Relaxed crystal structures

Ca4Nb2O9 (P21/c), relaxed in HSE06:
{"group": "P2_1/c", "cell": {"a": 9.815, "b": 5.521, "c": 17.05, "beta": 124.02}, "sites": [["Ca", "2a", 0, 0, 0], ["Ca", "2d", 0.5, 0, 0.5], ["Ca", "4e", 0.0462, 0.0193, 0.3912], ["Ca", "4e", 0.2858, 0.5019, 0.7699], ["Ca", "4e", 0.3796, 0.0144, 0.0759], ["Nb", "4e", 0.1774, 0.5101, 0.3371], ["Nb", "4e", 0.3297, 0.5076, 0.1618], ["O", "4e", 0.0471, 0.7034, 0.7503], ["O", "4e", 0.1248, 0.6132, 0.4239], ["O", "4e", 0.1727, 0.1703, 0.5522], ["O", "4e", 0.2006, 0.7033, 0.6287], ["O", "4e", 0.2232, 0.091, 0.7338], ["O", "4e", 0.2635, 0.21, 0.401], ["O", "4e", 0.3788, 0.6767, 0.3986], ["O", "4e", 0.4427, 0.6155, 0.1067], ["O", "4e", 0.479, 0.2158, 0.2182]]}

AlNbO4 (C2/m), relaxed in HSE06:
{"group": "C2/m", "cell": {"a": 12.108, "b": 3.761, "c": 6.456, "beta": 107.69}, "sites": [["Al", "4i", 0.202, 0, 0.3229], ["Nb", "4i", 0.1047, 0, 0.7363], ["O", "4i", 0.0567, 0, 0.3622], ["O", "4i", 0.1405, 0, 0.0248], ["O", "4i", 0.2623, 0, 0.6419], ["O", "4i", 0.3578, 0, 0.2958]]}

Sr5Nb4O15 (P-3c1), relaxed in HSE06:
{"group": "P-3c1", "cell": {"a": 5.654, "c": 22.99}, "sites": [["Sr", "2a", 0, 0, 0.25], ["Sr", "4d", "1/3", "2/3", 0.0288], ["Sr", "4d", "1/3", "2/3", 0.3582], ["Nb", "4c", 0, 0, 0.0914], ["Nb", "4d", "1/3", "2/3", 0.1975], ["O", "6f", 0.4581, 0, 0.25], ["O", "12g", 0.0996, 0.33, 0.4437], ["O", "12g", 0.1208, 0.3328, 0.6545]]}

AlNbO4 (Cm), relaxed in HSE06:
{"group": "Cm", "cell": {"a": 11.951, "b": 3.758, "c": 6.635, "beta": 106.41}, "sites": [["Nb", "2a", 0.1047, 0, 0.725], ["Nb", "2a", 0.2126, 0, 0.3117], ["Al", "2a", 0.8179, 0, 0.7521], ["Al", "2a", 0.908, 0, 0.2819], ["O", "2a", 0.0666, 0, 0.3931], ["O", "2a", 0.946, 0, 0.6522], ["O", "2a", 0.1383, 0, 0.0229], ["O", "2a", 0.8703, 0, 1.0154], ["O", "2a", 0.2714, 0, 0.661], ["O", "2a", 0.7467, 0, 0.3521], ["O", "2a", 0.3764, 0, 0.3207], ["O", "2a", 0.6502, 0, 0.7247]]}
